Relaxed structures: Pnma ScAlO3(100) on R-3 SbI3(10-11)

3 cells of ScAlO3(100) on 2 of SbI3(10-11), with [010] along [1-210]; the film is strained by +3.5% and −2.0% in the plane and −0.4% along its normal. The learned potential PET-MAD placed the film on the substrate, for up to three pairs of terminations. DFT then relaxed up to 6 Å on each side of the interface, with the rest of the substrate held and the rest of the film rigid, and the same atoms of each slab alone.

The interface (42 Al, 36 I, 126 O, 12 Sb and 42 Sc atoms), relaxed in r2SCAN+rVV10:
258
Lattice="7.4315 0 0 0 14.4773 0 0 0 50.4" pbc="T T F"
I 2.483 4.489 6.81
I 6.199 11.727 6.81
I 4.871 1.205 7.88
I 1.156 8.444 7.88
Sb 3.454 6.519 8.402
Sb 7.169 13.757 8.402
I 6.118 5.066 8.973
I 2.403 12.304 8.973
I 1.197 1.866 10.009
I 4.913 9.104 10.009
Sb 3.475 0.235 10.407
Sb 7.19 7.474 10.407
I 2.492 5.694 10.895
I 6.208 12.932 10.895
I 4.919 2.458 12.002
I 1.203 9.697 12.002
I 6.228 6.297 13.01
I 2.512 13.535 13.01
I 1.276 3.093 14.048
I 4.992 10.332 14.048
Sb 3.716 1.423 14.546
Sb 0 8.662 14.546
I 2.479 6.952 15.12
I 6.195 14.19 15.12
I 4.952 3.711 16.038
I 1.237 10.95 16.038
Sb 0 2.001 16.613
Sb 3.716 9.24 16.613
I 2.44 0.331 17.111
I 6.156 7.569 17.111
I 1.203 4.366 18.149
I 4.919 11.604 18.149
I 2.54 8.126 19.08
I 6.357 1.001 19.154
I 1.249 12.187 20.466
I 5.241 4.762 20.635
Sb 3.872 10.412 20.642
Sb 0.301 3.619 20.807
I 6.289 8.762 20.767
I 1.514 5.89 21.947
I 5.053 12.584 22.287
Sb 0.105 10.79 22.673
I 2.692 9.319 23.223
I 2.89 2.306 23.364
I 6.715 3.364 24.424
I 0.749 13.111 24.434
I 6.463 8.035 24.469
Sb 3.749 4.776 24.781
O 2.278 5.568 26.049
O 5.342 0.929 26.294
O 1.93 0.986 26.317
O 5.099 5.703 26.253
O 1.993 10.641 26.316
O 5.381 10.736 26.286
O 3.721 3.592 26.643
Sc 7.357 1.671 26.725
Sc 7.268 6.699 26.821
Sc 7.408 11.373 26.8
O 3.674 8.548 26.891
O 3.655 13.374 26.908
Sc 3.659 1.575 27.185
Al 5.432 9.161 27.159
Sc 3.68 11.407 27.221
Al 1.869 13.923 27.247
Al 1.86 4.288 27.262
Al 5.477 4.252 27.261
O 7.412 4.807 27.332
Al 1.935 9.138 27.252
O 7.395 9.434 27.343
Al 5.432 13.926 27.283
O 7.359 14.278 27.354
Sc 3.659 6.64 27.482
O 1.431 7.477 27.958
O 1.304 2.798 28.105
O 6.049 2.772 28.12
O 5.915 7.534 28.077
O 1.323 12.395 28.149
O 6.006 12.407 28.155
O 2.347 5.167 28.73
O 2.257 0.297 28.8
O 5.048 0.305 28.812
O 5.059 5.126 28.781
O 2.208 9.892 28.847
O 5.112 9.922 28.791
O 3.666 2.444 29.389
Sc 7.371 4.054 29.379
Sc 7.362 8.977 29.398
O 3.662 12.03 29.446
Sc 7.386 13.733 29.393
O 3.662 7.25 29.504
Al 1.843 1.83 29.693
Al 5.485 1.826 29.703
Al 1.824 6.641 29.731
Al 5.508 6.64 29.743
Al 1.846 11.475 29.714
Al 5.485 11.484 29.705
O 7.383 1.259 29.933
O 7.395 6.061 29.911
O 7.377 10.898 29.947
Sc 3.676 4.336 30.132
Sc 3.682 9.216 30.127
Sc 3.655 13.989 30.121
O 1.351 3.306 30.749
O 5.982 3.3 30.759
O 1.31 8.104 30.753
O 6.005 8.111 30.762
O 1.341 12.935 30.775
O 5.996 12.939 30.775
O 2.288 0.883 31.305
O 5.051 0.893 31.307
O 2.288 5.708 31.305
O 5.051 5.719 31.307
O 2.288 10.534 31.305
O 5.051 10.545 31.307
Sc 7.378 1.955 31.972
Sc 7.378 6.781 31.972
Sc 7.378 11.606 31.972
O 3.672 3.642 32.108
O 3.672 8.467 32.108
O 3.672 13.293 32.108
Al 1.807 4.233 32.338
Al 5.524 4.232 32.338
Al 1.807 9.058 32.338
Al 5.524 9.058 32.338
Al 1.807 13.884 32.338
Al 5.524 13.884 32.338
O 7.375 -0.001 32.567
O 7.375 4.825 32.567
O 7.375 9.651 32.567
Sc 3.668 1.686 32.701
Sc 3.668 6.512 32.701
Sc 3.668 11.337 32.701
O 5.998 2.745 33.369
O 1.33 2.755 33.369
O 1.33 7.58 33.369
O 5.998 7.571 33.369
O 1.33 12.406 33.369
O 5.998 12.397 33.369
O 2.281 0.333 33.908
O 5.044 0.342 33.908
O 2.281 5.159 33.908
O 5.044 5.168 33.908
O 2.281 9.984 33.908
O 5.044 9.993 33.908
Sc 7.385 4.096 34.576
Sc 7.385 8.922 34.576
Sc 7.385 13.747 34.576
O 3.659 2.412 34.711
O 3.659 7.237 34.711
O 3.659 12.063 34.711
Al 1.808 1.818 34.939
Al 5.523 1.819 34.939
Al 1.808 6.644 34.939
Al 5.523 6.645 34.939
Al 1.808 11.469 34.939
Al 5.523 11.471 34.939
O 7.389 1.227 35.169
O 7.389 6.053 35.169
O 7.389 10.879 35.169
Sc 3.663 4.368 35.304
Sc 3.663 9.194 35.304
Sc 3.663 14.02 35.304
O 1.334 3.305 35.97
O 6.004 3.297 35.972
O 1.334 8.131 35.97
O 6.004 8.122 35.972
O 6.004 12.948 35.972
O 1.334 12.957 35.97
O 2.288 0.883 36.51
O 5.051 0.893 36.512
O 2.288 5.708 36.51
O 5.051 5.719 36.512
O 2.288 10.534 36.51
O 5.051 10.545 36.512
Sc 7.378 1.955 37.177
Sc 7.378 6.781 37.177
Sc 7.378 11.606 37.177
O 3.672 3.642 37.312
O 3.672 8.467 37.312
O 3.672 13.293 37.312
Al 1.807 4.233 37.542
Al 5.524 4.232 37.543
Al 1.807 9.058 37.542
Al 5.524 9.058 37.543
Al 1.807 13.884 37.542
Al 5.524 13.884 37.543
O 7.375 -0.001 37.771
O 7.375 4.825 37.771
O 7.375 9.651 37.771
Sc 3.668 1.686 37.906
Sc 3.668 6.512 37.906
Sc 3.668 11.337 37.906
O 5.998 2.745 38.574
O 1.33 2.755 38.574
O 1.33 7.58 38.574
O 5.998 7.571 38.574
O 1.33 12.406 38.574
O 5.998 12.397 38.574
O 2.287 0.353 39.104
O 5.04 0.351 39.106
O 2.287 5.178 39.104
O 5.04 5.176 39.106
O 2.287 10.004 39.104
O 5.04 10.002 39.106
Sc 7.38 4.099 39.754
Sc 7.38 8.924 39.754
Sc 7.38 13.75 39.754
O 3.663 2.407 39.985
O 3.663 7.233 39.985
O 3.663 12.059 39.985
Al 1.763 1.802 40.156
Al 5.565 1.801 40.157
Al 1.763 6.628 40.156
Al 5.565 6.627 40.157
Al 1.763 11.454 40.156
Al 5.565 11.453 40.157
O 7.38 1.21 40.415
O 7.38 6.036 40.415
O 7.38 10.861 40.415
Sc 3.663 4.411 40.508
Sc 3.663 9.237 40.508
Sc 3.663 14.062 40.508
O 1.337 3.321 41.086
O 5.99 3.321 41.085
O 1.337 8.146 41.086
O 5.99 8.147 41.085
O 1.337 12.972 41.086
O 5.99 12.973 41.085
O 2.27 0.864 41.742
O 5.057 0.863 41.743
O 2.27 5.689 41.742
O 5.057 5.689 41.743
O 2.27 10.515 41.742
O 5.057 10.515 41.743
Sc 7.379 1.904 42.603
Al 1.677 4.153 42.629
Al 5.652 4.152 42.628
Sc 7.379 6.73 42.603
Al 1.677 8.979 42.629
Al 5.652 8.978 42.628
Sc 7.379 11.556 42.603
Al 1.677 13.804 42.629
Al 5.652 13.804 42.628
O 3.663 3.894 42.651
O 3.663 8.72 42.651
O 3.663 13.546 42.651
Sc 3.662 1.969 42.988
O 7.381 4.767 43.021
Sc 3.662 6.795 42.988
O 7.381 9.592 43.021
Sc 3.662 11.621 42.988
O 7.381 14.418 43.021
O 1.653 2.618 43.594
O 5.674 2.618 43.591
O 1.653 7.444 43.594
O 5.674 7.444 43.591
O 1.653 12.269 43.594
O 5.674 12.27 43.591

The strained slab of Pnma ScAlO3(100) alone (42 Al, 126 O and 42 Sc atoms), relaxed in r2SCAN+rVV10:
210
Lattice="7.4315 0 0 0 14.4773 0 0 0 30.72" pbc="T T F"
O 1.965 1.026 6.72
O 5.389 1.024 6.717
O 1.963 5.849 6.718
O 5.386 5.852 6.719
O 1.965 10.677 6.719
O 5.388 10.676 6.718
Sc 7.392 1.672 7.312
O 3.675 3.708 7.279
Sc 7.391 6.497 7.312
O 3.676 8.533 7.279
Sc 7.392 11.323 7.312
O 3.676 13.359 7.279
O 7.39 4.565 7.645
O 7.392 9.391 7.645
O 7.392 14.217 7.645
Sc 3.679 1.735 7.689
Al 1.945 4.312 7.671
Al 5.406 4.314 7.671
Sc 3.673 6.561 7.689
Al 1.945 9.139 7.671
Al 5.406 9.139 7.671
Sc 3.677 11.387 7.689
Al 1.946 13.964 7.671
Al 5.407 13.964 7.671
O 1.353 2.777 8.561
O 5.995 2.776 8.559
O 1.355 7.601 8.559
O 5.998 7.604 8.561
O 1.354 12.428 8.56
O 5.997 12.429 8.56
O 2.278 0.315 9.217
O 5.067 0.319 9.214
O 2.282 5.143 9.215
O 5.071 5.144 9.216
O 2.279 9.967 9.217
O 5.068 9.971 9.215
Sc 7.391 4.063 9.788
Sc 7.394 8.889 9.788
Sc 7.394 13.715 9.788
O 3.674 2.429 9.876
O 3.675 7.254 9.876
O 3.675 12.08 9.876
Al 1.86 1.839 10.142
Al 5.489 1.84 10.141
Al 1.861 6.663 10.142
Al 5.49 6.666 10.14
Al 1.861 11.489 10.142
Al 5.49 11.492 10.141
O 7.39 1.237 10.31
O 7.392 6.062 10.31
O 7.391 10.888 10.31
Sc 3.677 4.366 10.549
Sc 3.677 9.192 10.549
Sc 3.676 14.017 10.549
O 1.335 3.29 11.193
O 6.013 3.294 11.19
O 1.337 8.116 11.193
O 6.015 8.12 11.19
O 1.336 12.941 11.193
O 6.014 12.946 11.19
O 2.296 0.887 11.727
O 5.059 0.898 11.729
O 2.296 5.713 11.727
O 5.059 5.723 11.729
O 2.296 10.539 11.727
O 5.059 10.549 11.729
Sc 7.386 1.959 12.393
Sc 7.386 6.785 12.393
Sc 7.386 11.611 12.393
O 3.68 3.646 12.529
O 3.68 8.472 12.529
O 3.68 13.297 12.529
Al 1.815 4.237 12.759
Al 5.532 4.237 12.76
Al 1.815 9.062 12.759
Al 5.532 9.062 12.76
Al 1.815 13.888 12.759
Al 5.532 13.888 12.76
O 7.383 0.003 12.988
O 7.383 4.829 12.988
O 7.383 9.655 12.988
Sc 3.676 1.69 13.122
Sc 3.676 6.516 13.122
Sc 3.676 11.341 13.122
O 6.006 2.749 13.79
O 1.338 2.759 13.79
O 1.338 7.584 13.79
O 6.006 7.575 13.79
O 1.338 12.41 13.79
O 6.006 12.401 13.79
O 2.289 0.337 14.329
O 5.052 0.346 14.329
O 2.289 5.163 14.329
O 5.052 5.172 14.329
O 2.289 9.989 14.329
O 5.052 9.998 14.329
Sc 7.393 4.1 14.997
Sc 7.393 8.926 14.997
Sc 7.393 13.752 14.997
O 3.668 2.416 15.132
O 3.668 7.242 15.132
O 3.668 12.067 15.132
Al 1.816 1.822 15.361
Al 5.531 1.824 15.361
Al 1.816 6.648 15.361
Al 5.531 6.649 15.361
Al 1.816 11.473 15.361
Al 5.531 11.475 15.361
O 7.397 1.232 15.59
O 7.397 6.057 15.59
O 7.397 10.883 15.59
Sc 3.671 4.372 15.725
Sc 3.671 9.198 15.725
Sc 3.671 14.024 15.725
O 1.342 3.309 16.391
O 6.012 3.301 16.393
O 1.342 8.135 16.391
O 6.012 8.127 16.393
O 1.342 12.961 16.391
O 6.012 12.952 16.393
O 2.296 0.887 16.932
O 5.059 0.898 16.933
O 2.296 5.713 16.932
O 5.059 5.723 16.933
O 2.296 10.539 16.932
O 5.059 10.549 16.933
Sc 7.386 1.959 17.598
Sc 7.386 6.785 17.598
Sc 7.386 11.611 17.598
O 3.68 3.646 17.734
O 3.68 8.472 17.734
O 3.68 13.297 17.734
Al 1.815 4.237 17.964
Al 5.532 4.237 17.965
Al 1.815 9.062 17.964
Al 5.532 9.062 17.965
Al 1.815 13.888 17.964
Al 5.532 13.888 17.965
O 7.383 0.003 18.193
O 7.383 4.829 18.193
O 7.383 9.655 18.193
Sc 3.676 1.69 18.327
Sc 3.676 6.516 18.327
Sc 3.676 11.341 18.327
O 6.006 2.749 18.995
O 1.338 2.759 18.995
O 1.338 7.584 18.995
O 6.006 7.575 18.995
O 1.338 12.41 18.995
O 6.006 12.401 18.995
O 2.296 0.357 19.525
O 5.048 0.355 19.527
O 2.296 5.183 19.525
O 5.048 5.181 19.527
O 2.296 10.008 19.525
O 5.048 10.007 19.527
Sc 7.388 4.103 20.175
Sc 7.388 8.929 20.175
Sc 7.388 13.754 20.175
O 3.672 2.411 20.406
O 3.672 7.237 20.406
O 3.672 12.063 20.406
Al 1.772 1.806 20.577
Al 5.573 1.805 20.579
Al 1.772 6.632 20.577
Al 5.573 6.631 20.579
Al 1.772 11.458 20.577
Al 5.573 11.457 20.579
O 7.388 1.214 20.836
O 7.388 6.04 20.836
O 7.388 10.866 20.836
Sc 3.671 4.415 20.929
Sc 3.671 9.241 20.929
Sc 3.671 14.067 20.929
O 1.345 3.325 21.507
O 5.998 3.325 21.506
O 1.345 8.151 21.507
O 5.998 8.151 21.506
O 1.345 12.976 21.507
O 5.998 12.977 21.506
O 2.278 0.868 22.163
O 5.066 0.868 22.164
O 2.278 5.694 22.163
O 5.066 5.693 22.164
O 2.278 10.52 22.163
O 5.066 10.519 22.164
Sc 7.388 1.908 23.024
Al 5.66 4.157 23.05
Sc 7.388 6.734 23.024
Al 5.66 8.982 23.05
Sc 7.388 11.56 23.024
Al 5.66 13.808 23.05
O 3.671 3.898 23.073
Al 1.685 4.157 23.05
O 3.671 8.724 23.073
Al 1.685 8.983 23.05
O 3.671 13.55 23.073
Al 1.685 13.809 23.05
Sc 3.671 1.973 23.41
O 7.389 4.771 23.442
Sc 3.671 6.799 23.41
O 7.389 9.597 23.442
Sc 3.671 11.625 23.41
O 7.389 14.422 23.442
O 1.661 2.622 24.015
O 5.682 2.622 24.012
O 1.661 7.448 24.015
O 5.682 7.448 24.012
O 1.661 12.274 24.015
O 5.682 12.274 24.012

The interface (42 Al, 36 I, 126 O, 12 Sb and 42 Sc atoms), relaxed in r2SCAN+rVV10:
258
Lattice="7.4315 0 0 0 14.4773 0 0 0 51.2" pbc="T T F"
I 1.231 0.634 6.71
I 4.947 7.873 6.71
I 5.016 1.2 8.778
I 1.3 8.438 8.778
Sb 3.906 7 9.101
Sb 0.19 14.238 9.101
I 6.288 5.059 9.803
I 2.572 12.298 9.803
I 1.198 1.8 10.724
I 4.914 9.038 10.724
Sb 0.161 7.197 11.37
Sb 3.877 14.436 11.37
I 2.444 5.616 11.909
I 6.16 12.854 11.909
I 4.919 2.458 12.885
I 1.203 9.697 12.885
I 6.228 6.297 13.893
I 2.512 13.535 13.893
I 1.276 3.093 14.931
I 4.992 10.332 14.931
Sb 3.716 1.423 15.429
Sb 0 8.662 15.429
I 2.479 6.952 16.003
I 6.195 14.19 16.003
I 4.952 3.711 16.922
I 1.237 10.95 16.922
Sb 0 2.001 17.496
Sb 3.716 9.24 17.496
I 2.44 0.331 17.994
I 6.156 7.569 17.994
I 1.203 4.366 19.032
I 4.919 11.604 19.032
I 6.269 0.873 20.021
I 2.52 8.196 19.96
I 5.057 4.963 21.061
I 1.419 12.445 21.177
Sb 0 3.273 21.489
Sb 3.733 10.816 21.566
I 2.739 1.648 21.75
I 6.371 9.133 21.931
I 1.274 5.443 23.057
Sb 3.754 3.647 23.46
I 4.797 12.614 23.513
I 6.154 2.055 24.051
I 1.621 8.823 24.705
I 5.022 6.886 24.802
Sb 6.237 9.416 25.092
I 2.324 1.874 25.452
O 6.949 9.219 27.044
O 4.071 4.297 27.184
O 7.414 4.352 27.183
O 4.046 9.289 27.173
O 3.946 13.922 27.199
O 7.427 13.967 27.155
Sc 1.978 3.645 27.708
Sc 2.155 8.448 27.661
O 5.707 11.426 27.732
Sc 1.949 13.252 27.711
O 5.688 1.554 27.756
O 5.711 6.414 27.882
Al 0.04 1.003 28.149
Al 3.886 1.014 28.116
Sc 5.752 3.541 28.085
O 2.033 5.609 28.105
Al 3.98 5.803 28.136
Al 0.019 5.868 28.144
O 1.75 10.294 28.08
Al 7.342 10.684 28.16
Al 4.088 10.762 28.167
Sc 5.701 13.389 28.152
O 1.949 0.613 28.309
Sc 5.564 8.338 28.376
O 0.593 7.455 28.938
O 3.33 2.544 29.021
O 0.572 2.555 28.992
O 3.47 7.441 28.962
O 3.29 12.149 29.015
O 0.567 12.197 29.048
O 6.986 9.789 29.648
O 4.282 0.174 29.678
O 7.038 0.168 29.68
O 4.215 5.052 29.734
O 7.172 5.053 29.717
O 4.287 9.836 29.683
Sc 1.944 10.912 30.224
Sc 1.981 1.234 30.296
O 5.686 2.933 30.318
Sc 1.979 6.04 30.251
O 5.655 12.534 30.342
O 5.678 7.713 30.415
Al 0.082 3.486 30.597
Al 3.858 3.485 30.593
Al 0.091 8.311 30.602
Al 0.05 13.131 30.614
Al 3.853 13.132 30.613
Al 3.837 8.327 30.651
O 1.965 4.07 30.807
O 1.963 8.92 30.787
O 1.963 13.718 30.832
Sc 5.665 0.977 31.009
Sc 5.692 5.753 31.02
Sc 5.678 10.617 31.044
O 0.602 6.855 31.649
O 0.563 11.658 31.649
O 0.578 2.025 31.656
O 3.364 2.029 31.663
O 3.32 6.866 31.663
O 3.339 11.666 31.654
O 4.298 4.433 32.2
O 7.061 4.422 32.201
O 7.061 9.248 32.201
O 4.298 9.258 32.2
O 4.298 14.084 32.2
O 7.061 14.073 32.201
Sc 1.957 3.361 32.866
Sc 1.957 8.186 32.866
Sc 1.957 13.012 32.866
O 5.682 1.674 33.002
O 5.682 6.5 33.002
O 5.682 11.325 33.002
Al 0.102 1.083 33.232
Al 3.817 1.083 33.232
Al 0.102 5.909 33.232
Al 3.817 5.909 33.232
Al 0.102 10.735 33.232
Al 3.817 10.734 33.232
O 1.954 0.49 33.461
O 1.954 5.316 33.461
O 1.954 10.142 33.461
Sc 5.678 3.63 33.595
Sc 5.678 8.455 33.595
Sc 5.678 13.281 33.595
O 0.576 2.57 34.263
O 3.34 2.561 34.263
O 0.576 7.396 34.263
O 3.34 7.386 34.263
O 0.576 12.222 34.263
O 3.34 12.212 34.263
O 7.054 0.148 34.802
O 4.291 0.157 34.802
O 4.291 4.983 34.802
O 7.054 4.973 34.802
O 4.291 9.808 34.802
O 7.054 9.799 34.802
Sc 1.963 1.219 35.47
Sc 1.963 6.045 35.47
Sc 1.963 10.871 35.47
O 5.67 2.904 35.605
O 5.67 7.73 35.605
O 5.67 12.555 35.605
Al 0.102 3.496 35.833
Al 3.818 3.498 35.833
Al 0.102 8.322 35.833
Al 3.818 8.323 35.833
Al 0.102 13.148 35.833
Al 3.818 13.149 35.833
O 1.967 4.088 36.063
O 1.967 8.914 36.063
O 1.967 13.74 36.063
Sc 5.673 0.947 36.198
Sc 5.673 5.773 36.198
Sc 5.673 10.599 36.198
O 0.583 2.019 36.866
O 3.344 2.01 36.864
O 0.583 6.845 36.866
O 3.344 6.836 36.864
O 0.583 11.67 36.866
O 3.344 11.662 36.864
O 4.298 4.433 37.404
O 7.061 4.422 37.406
O 7.061 9.248 37.406
O 4.298 9.258 37.404
O 4.298 14.084 37.404
O 7.061 14.073 37.406
Sc 1.957 3.361 38.071
Sc 1.957 8.186 38.071
Sc 1.957 13.012 38.071
O 5.682 1.674 38.206
O 5.682 6.5 38.206
O 5.682 11.325 38.206
Al 0.102 1.083 38.437
Al 3.817 1.083 38.436
Al 0.102 5.909 38.437
Al 3.817 5.909 38.436
Al 0.102 10.735 38.437
Al 3.817 10.734 38.436
O 1.954 0.49 38.665
O 1.954 5.316 38.665
O 1.954 10.142 38.665
Sc 5.678 3.63 38.8
Sc 5.678 8.455 38.8
Sc 5.678 13.281 38.8
O 0.576 2.57 39.468
O 3.34 2.561 39.467
O 0.576 7.396 39.468
O 3.34 7.386 39.467
O 0.576 12.222 39.468
O 3.34 12.212 39.467
O 4.297 0.137 39.998
O 7.05 0.139 40
O 4.297 4.963 39.998
O 7.05 4.965 40
O 4.297 9.789 39.998
O 7.05 9.79 40
Sc 1.959 1.217 40.648
Sc 1.959 6.042 40.648
Sc 1.959 10.868 40.648
O 5.673 2.908 40.879
O 5.673 7.734 40.879
O 5.673 12.56 40.879
Al 3.773 3.513 41.05
Al 3.773 8.339 41.05
Al 3.773 13.165 41.05
Al 0.144 3.514 41.051
Al 0.144 8.34 41.051
Al 0.144 13.166 41.051
O 1.959 4.105 41.309
O 1.959 8.931 41.309
O 1.959 13.757 41.309
Sc 5.673 0.904 41.402
Sc 5.673 5.73 41.402
Sc 5.673 10.556 41.402
O 0.568 1.994 41.979
O 3.347 1.995 41.98
O 0.568 6.82 41.979
O 3.347 6.82 41.98
O 0.568 11.646 41.979
O 3.347 11.646 41.98
O 4.28 4.452 42.636
O 7.067 4.452 42.637
O 4.28 9.277 42.636
O 7.067 9.278 42.637
O 4.28 14.103 42.636
O 7.067 14.103 42.637
Al 0.23 1.163 43.522
Al 3.687 1.162 43.523
O 5.673 1.421 43.545
Sc 1.958 3.411 43.497
Al 0.23 5.989 43.522
Al 3.687 5.988 43.523
O 5.673 6.247 43.545
Sc 1.958 8.237 43.497
Al 0.23 10.815 43.522
Al 3.687 10.814 43.523
O 5.673 11.073 43.545
Sc 1.958 13.063 43.497
O 1.959 0.549 43.915
Sc 5.672 3.346 43.882
O 1.959 5.374 43.915
Sc 5.672 8.172 43.882
O 1.959 10.2 43.915
Sc 5.672 12.998 43.882
O 0.253 2.697 44.485
O 3.663 2.697 44.488
O 0.253 7.523 44.485
O 3.663 7.523 44.488
O 0.253 12.349 44.485
O 3.663 12.349 44.488
